Relaxed crystal structures

CuSiO3 (Amm2), relaxed in r2SCAN+U+rVV10:
{"group": "Amm2", "cell": {"a": 2.839, "b": 5.323, "c": 8.399}, "sites": [["Cu", "2a", 0, 0, 0], ["Si", "2b", 0.5, 0, 0.6135], ["O", "2a", 0, 0, 0.7171], ["O", "4e", 0.5, 0.2454, 0.009]]}

CuB2O4 (Pbam), relaxed in r2SCAN+U+rVV10:
{"group": "Pbam", "cell": {"a": 4.304, "b": 11.206, "c": 2.944}, "sites": [["Cu", "2b", 0, 0, 0.5], ["B", "4g", 0.6778, 0.192, 0], ["O", "4g", 0.7912, 0.0796, 0], ["O", "4g", 0.359, 0.2065, 0]]}

CuAl2O4 (C2/m), relaxed in r2SCAN+U+rVV10:
{"group": "C2/m", "cell": {"a": 10.033, "b": 3.071, "c": 4.969, "beta": 84.22}, "sites": [["Cu", "2b", 0, 0.5, 0], ["Al", "4i", 0.1404, 0, 0.4549], ["O", "4i", 0.0126, 0, 0.7434], ["O", "4i", 0.7074, 0, 0.3302]]}
